Relaxed structures from a DFT study of amorphous Ru80Al20; melt-quenched

They can include metastable forms, forms that only their symmetry keeps from distorting, and reference structures, such as a clean host or a free molecule. Many lattices were held, and may come from another functional. Learned potentials proposed many of the starting structures, and made any amorphous part.

A cell of the glass (28 Al and 112 Ru atoms), relaxed in PBEsol with its volume free:
140
Lattice="12.4537 0 0 0 12.4537 0 0 0 12.4537" pbc="T T T"
Ru 8.416 1.712 0.027
Al 0.116 2.882 0.127
Ru 4.666 7.469 0.131
Ru 8.828 5.461 0.205
Al 0.053 12.4 0.188
Ru 6.742 12.132 0.39
Ru 4.089 4.932 0.51
Ru 0.91 9.976 0.516
Ru 3.576 9.986 0.54
Ru 8.215 9.96 0.592
Ru 6.717 3.472 0.671
Ru 12.187 7.733 0.659
Ru 2.987 0.271 0.792
Al 0.995 5.407 0.885
Al 9.624 12.03 0.983
Ru 9.651 7.661 1.11
Ru 5.119 1.666 1.427
Al 2.589 3.029 1.421
Ru 10.859 1.601 1.577
Ru 2.224 7.883 1.594
Ru 9.243 3.517 1.666
Al 5.865 9.11 1.693
Ru 10.893 5.578 1.775
Al 6.567 5.967 1.753
Ru 1.039 1.229 2.115
Ru 4.925 11.523 2.098
Ru 7.825 1.2 2.335
Al 10.158 9.847 2.449
Al 2.208 11.059 2.47
Ru 11.962 11.625 2.485
Ru 0.103 3.648 2.576
Ru 4.342 6.691 2.625
Ru 7.648 11.199 2.693
Al 4.619 4.01 2.802
Ru 7.95 8.327 2.802
Ru 0.277 9.195 2.883
Ru 2.341 5.173 3.011
Ru 8.727 5.81 3.035
Al 0.252 6.663 3.108
Al 7.142 3.408 3.174
Ru 3.809 9.238 3.206
Ru 3.432 1.121 3.347
Ru 10.447 7.703 3.716
Ru 9.787 12.222 3.72
Al 5.855 0.72 3.827
Al 9.471 2.292 3.852
Ru 11.854 1.571 4.019
Ru 10.74 4.452 4.004
Ru 1.93 2.909 4.092
Ru 5.85 7.764 4.22
Ru 6.049 10.267 4.248
Ru 2.401 7.396 4.322
Ru 6.336 5.367 4.369
Ru 1.271 12.34 4.383
Ru 8.814 9.775 4.618
Ru 1.83 9.934 4.823
Ru 11.575 10.345 4.785
Ru 3.879 11.531 4.778
Ru 4.524 3.025 5.081
Ru 0.569 5.197 5.079
Ru 3.995 5.718 5.176
Ru 8.231 7.182 5.223
Ru 8.528 4.361 5.259
Ru 7.267 2.139 5.351
Ru 0.136 8.005 5.434
Ru 7.569 12.005 5.448
Ru 4.254 8.807 5.722
Al 10.638 6.461 5.938
Ru 2.726 1.381 6.008
Ru 9.888 1.49 6.113
Ru 0.2 2.808 6.087
Ru 12.178 0.232 6.248
Al 9.875 11.434 6.257
Ru 5.323 0.885 6.369
Ru 2.487 3.997 6.378
Al 7.098 9.325 6.394
Ru 10.643 4.148 6.647
Ru 6.25 4.122 6.745
Ru 6.136 6.749 6.687
Ru 10.216 8.861 6.723
Ru 2.041 6.447 6.823
Ru 5.273 10.936 6.859
Al 2.444 11.499 6.921
Al 2.118 8.872 6.997
Ru 12.287 10.372 7.279
Ru 8.461 5.628 7.444
Ru 8.521 3.07 7.585
Al 7.95 0.486 7.695
Ru 4.189 2.671 7.761
Al 0.084 5.059 7.797
Ru 4.243 5.457 7.801
Ru 12.414 7.84 8.011
Ru 4.41 8.151 8.125
Al 11.187 2.22 8.188
Ru 8.001 7.944 8.218
Ru 8.548 10.523 8.245
Ru 1.47 2.443 8.257
Ru 10.709 12.226 8.456
Ru 0.792 0.079 8.578
Ru 10.349 6.818 8.632
Ru 5.545 0.23 8.789
Ru 6.529 2.514 8.782
Ru 6.24 9.84 9.015
Ru 3.859 10.777 9.01
Ru 2.25 4.697 9.058
Al 6.475 5.22 9.052
Ru 1.587 9.995 9.085
Ru 2.187 7.444 9.226
Ru 10.66 9.409 9.243
Al 3.222 0.877 9.273
Ru 9.998 4.34 9.344
Ru 8.788 1.432 9.901
Ru 4.61 3.728 10.033
Ru 0.196 6.119 10.049
Ru 12.382 3.476 10.097
Ru 6.129 7.645 10.108
Ru 8.388 6.314 10.256
Ru 4.066 6.115 10.43
Ru 7.181 11.783 10.373
Al 11.379 1.138 10.539
Ru 8.315 9.192 10.508
Ru 12.226 11.158 10.523
Al 9.625 11.458 10.635
Ru 3.658 8.823 10.699
Ru 7.869 3.69 10.777
Ru 0.408 8.605 10.762
Ru 1.491 1.393 11.018
Ru 10.485 7.564 11.11
Ru 6.262 1.651 11.179
Al 2.229 11.295 11.152
Ru 4.639 12.004 11.24
Ru 2.131 4.217 11.427
Ru 10.183 3.115 11.606
Ru 5.961 9.824 11.621
Al 3.821 2.15 11.726
Ru 6.217 5.448 11.672
Ru 11.321 5.227 11.82
Ru 2.138 6.959 11.761
Ru 10.713 9.773 12.281
Ru 7.38 7.63 12.419

A cell of the glass (28 Al and 112 Ru atoms), relaxed in PBEsol with its volume free:
140
Lattice="12.4751 0 0 0 12.4751 0 0 0 12.4751" pbc="T T T"
Ru 10.732 2.375 0.15
Ru 1.956 9.423 0.21
Ru 2.332 11.95 0.343
Ru 7.082 7.917 0.443
Ru 8.786 4.049 0.499
Al 6.792 0.22 0.588
Ru 11.803 8.404 0.576
Ru 4.803 8.882 0.564
Ru 6.169 2.926 0.72
Ru 4.428 4.927 0.709
Al 9.348 6.73 0.77
Ru 11.128 4.968 0.949
Ru 0.643 1.467 1.048
Ru 0.025 10.95 1.026
Al 3.02 2.825 1.145
Ru 6.836 5.487 1.13
Al 2.83 7.294 1.153
Ru 9.251 9.064 1.469
Ru 4.683 11.436 1.475
Ru 8.692 1.573 1.688
Al 10.879 0.376 1.999
Ru 0.706 3.956 2.042
Ru 8.813 11.453 1.961
Ru 0.509 6.497 2.149
Ru 6.841 9.817 2.197
Ru 5.314 1.396 2.317
Ru 2.94 0.747 2.51
Al 5.056 6.628 2.531
Ru 2.437 10.617 2.531
Ru 2.756 5.149 2.581
Ru 0.731 8.848 2.627
Al 10.553 2.994 2.741
Ru 8.995 5.199 2.735
Ru 10.742 7.503 2.745
Ru 7.436 7.353 2.981
Ru 4.366 9.174 3.036
Al 0.636 12.24 3.023
Ru 5.055 3.867 3.094
Ru 11.08 10.349 3.123
Ru 7.474 3.171 3.182
Ru 6.955 12.32 3.354
Ru 0.617 2.159 3.602
Al 11.537 5.262 3.886
Al 4.473 11.734 3.93
Ru 8.925 9.21 4.022
Ru 3.059 2.72 4.262
Ru 1.858 7.114 4.382
Ru 9.072 1.633 4.521
Al 9.344 11.641 4.475
Ru 6.542 5.411 4.555
Al 6.367 10.031 4.62
Al 9.29 6.693 4.664
Ru 0.723 10.323 4.666
Ru 5.427 1.58 4.796
Ru 3.801 5.5 4.804
Ru 4.906 7.738 4.783
Ru 11.536 0.306 4.893
Ru 9.253 4.166 4.942
Ru 1.251 4.443 4.929
Al 11.75 7.87 5.019
Ru 2.237 12.374 4.979
Ru 11.291 2.998 5.447
Al 3.192 9.805 5.48
Ru 7.228 3.057 5.784
Ru 7.224 7.67 5.793
Al 7.396 0.233 5.865
Ru 10.884 10.154 5.891
Al 1.088 1.879 6.03
Ru 4.794 3.642 6.083
Ru 8.201 10.107 6.327
Ru 4.76 11.747 6.374
Ru 3.561 1.449 6.538
Ru 10.895 5.574 6.517
Ru 3.211 7.401 6.639
Ru 1.007 8.944 6.573
Ru 0.856 6.351 6.65
Ru 8.109 5.486 6.817
Ru 9.56 7.854 6.778
Ru 5.456 9.21 6.84
Ru 5.528 6.038 6.892
Al 0.128 11.841 6.868
Ru 9.667 12.223 7.015
Ru 2.831 4.874 7.179
Ru 8.948 2.202 7.305
Ru 0.424 3.899 7.449
Ru 5.982 1.388 7.584
Ru 11.547 1.519 7.614
Ru 2.504 11.712 7.682
Ru 6.798 11.397 7.998
Ru 6.402 3.979 8.152
Al 11.728 7.661 8.209
Ru 9.925 9.804 8.175
Ru 10.48 3.837 8.295
Ru 7.514 8.671 8.333
Ru 1.767 1.795 8.407
Ru 4.085 2.933 8.52
Al 2.549 9.18 8.478
Ru 0.1 10.101 8.592
Al 4.853 7.792 8.821
Ru 9.637 6.116 8.934
Ru 2.279 6.657 8.943
Ru 4.629 10.577 8.951
Ru 6.98 6.443 9.137
Ru 8.121 0.804 9.213
Ru 4.477 5.296 9.305
Ru 3.956 0.543 9.425
Al 10.496 11.86 9.441
Ru 12.373 5.558 9.523
Ru 0.358 0.115 9.567
Ru 8.269 3.691 9.558
Ru 2.09 4.167 9.581
Ru 12.35 2.83 9.75
Ru 8.298 10.671 9.922
Al 10.153 1.899 10.085
Ru 5.926 2.01 10.096
Ru 2.35 11.047 10.183
Ru 10.797 9.108 10.357
Ru 0.707 7.977 10.455
Ru 6.221 11.977 10.548
Ru 6.1 9.195 10.69
Al 8.514 8.231 10.826
Ru 3.386 8.422 10.792
Ru 10.399 4.365 10.931
Al 6.183 4.358 11.021
Al 2.054 1.442 11.073
Al 0.241 10.391 11.129
Ru 3.852 3.346 11.226
Ru 10.882 6.804 11.202
Ru 8.196 5.83 11.252
Ru 2.85 5.827 11.373
Ru 5.399 6.711 11.441
Ru 7.961 2.214 11.584
Ru 4.295 10.804 11.579
Ru 9.159 0.146 11.731
Ru 11.785 0.248 11.702
Al 0.607 3.678 11.97
Ru 4.489 0.93 12.09
Ru 0.695 6.176 12.203
Ru 10.295 10.51 12.158
Ru 7.689 10.475 12.323

A cell of the glass (28 Al and 112 Ru atoms), relaxed in PBEsol with its volume free:
140
Lattice="12.4653 0 0 0 12.4653 0 0 0 12.4653" pbc="T T T"
Ru 6.191 1.757 0.045
Ru 3.58 1.278 0.419
Ru 10.431 11.802 0.351
Ru 1.43 5.889 0.698
Al 5.479 6.881 0.732
Ru 4.945 9.457 0.66
Ru 7.847 11.975 0.797
Ru 2.769 3.717 0.916
Al 8.445 5.477 0.906
Ru 11.128 5.648 0.865
Ru 11.296 1.658 0.976
Ru 3.056 8.067 1.127
Ru 9.115 9.721 1.231
Ru 5.239 11.92 1.24
Ru 11.706 9.811 1.325
Ru 7.536 3.24 1.526
Al 2.697 11.672 1.473
Ru 0.237 12.106 1.639
Ru 0.2 3.802 1.737
Ru 4.94 3.115 2.036
Ru 3.806 5.636 2.129
Ru 10.315 7.583 2.105
Ru 10.082 3.497 2.155
Ru 7.742 7.586 2.155
Al 1.637 1.707 2.337
Al 0.388 7.448 2.328
Al 9.231 1.045 2.365
Ru 6.837 10.02 2.356
Ru 1.536 9.725 2.539
Ru 6.344 5.264 2.643
Al 6.51 1.07 2.698
Al 4.101 9.913 2.927
Ru 10.467 11.382 2.953
Ru 3.954 0.96 3.124
Ru 1.532 5.417 3.3
Ru 11.784 1.388 3.435
Ru 11.424 5.263 3.441
Ru 5.384 7.802 3.378
Ru 8.771 5.188 3.579
Ru 2.765 7.567 3.596
Ru 3.01 3.398 3.681
Ru 11.733 9.122 3.843
Ru 9.077 9.375 3.8
Ru 8.011 11.777 3.849
Ru 8.009 2.648 3.984
Ru 5.416 11.638 4.248
Ru 0.085 11.663 4.304
Ru 2.727 11.428 4.444
Ru 5.301 2.697 4.535
Ru 0.384 3.45 4.505
Al 4.428 5.463 4.574
Al 7.513 7.042 4.57
Al 10.276 7.155 4.643
Ru 1.864 1.218 4.836
Ru 10.321 3.371 4.786
Ru 6.768 9.549 4.883
Al 1.563 9.379 5.031
Ru 0.511 7.091 5.118
Al 9.604 0.875 5.193
Ru 6.759 4.715 5.22
Ru 4.32 9.384 5.383
Ru 6.794 0.851 5.728
Al 2.009 4.999 5.731
Ru 10.753 10.077 5.897
Ru 4.201 0.645 5.956
Ru 12.066 1.315 6.027
Ru 11.596 5.18 6.106
Ru 2.96 7.215 6.122
Ru 5.627 7.194 6.193
Ru 8.746 8.477 6.214
Ru 3.216 2.961 6.29
Ru 9.082 5.597 6.323
Ru 8.478 11.25 6.348
Ru 8.19 3.035 6.577
Ru 0.751 11.232 6.644
Ru 5.792 11.102 6.695
Ru 11.196 7.713 6.947
Ru 5.615 2.94 7.032
Ru 0.773 3.35 7.161
Ru 3.108 10.889 7.185
Al 10.546 3.186 7.338
Ru 4.311 5.198 7.288
Ru 10.661 12.108 7.27
Ru 1.908 1.048 7.354
Al 1.464 8.722 7.455
Ru 6.747 9.021 7.628
Ru 6.864 5.054 7.718
Ru 0.916 6.065 7.715
Ru 4.201 8.659 7.808
Ru 8.522 0.966 7.902
Ru 5.897 0.63 8.207
Al 8.51 7.059 8.439
Ru 9.377 9.671 8.355
Ru 11.847 9.91 8.425
Ru 11.928 1.577 8.603
Ru 3.902 2.113 8.714
Ru 10.868 5.969 8.693
Ru 8.981 4.444 8.872
Ru 5.876 7.082 8.91
Ru 7.498 11.21 8.855
Ru 2.535 4.3 8.988
Al 3.081 6.814 9.123
Al 6.992 2.737 9.172
Ru 4.999 10.59 9.212
Ru 0.493 11.898 9.162
Ru 12.353 4.056 9.323
Ru 3.018 12.244 9.316
Ru 0.357 7.825 9.44
Ru 2.468 9.655 9.641
Al 10.008 12.077 9.666
Ru 9.823 2.336 9.793
Al 5.248 4.775 9.788
Al 1.592 1.932 9.884
Ru 10.378 8.124 10.035
Ru 7.406 8.788 10.01
Ru 7.664 0.719 10.488
Al 4.951 0.697 10.638
Ru 4.519 8.368 10.793
Al 9.77 5.398 11.043
Ru 12.279 5.941 11.001
Ru 11.784 10.448 10.994
Ru 11.691 0.757 11.131
Ru 3.93 3.124 11.084
Ru 6.95 6.383 11.197
Ru 9.007 10.384 11.178
Ru 7.784 3.793 11.264
Ru 1.505 4.177 11.251
Ru 1.894 7.653 11.284
Al 6.458 11.018 11.33
Ru 1.515 12.057 11.427
Ru 3.841 10.972 11.533
Ru 11.507 3.468 11.728
Ru 3.569 5.729 11.739
Ru 9.313 7.688 12.147
Al 11.903 8.039 12.188
Al 9.104 1.852 12.253
Ru 1.099 1.915 12.37
Al 7.122 8.697 12.441
Ru 1.473 9.826 12.441
Ru 5.711 4.337 12.462
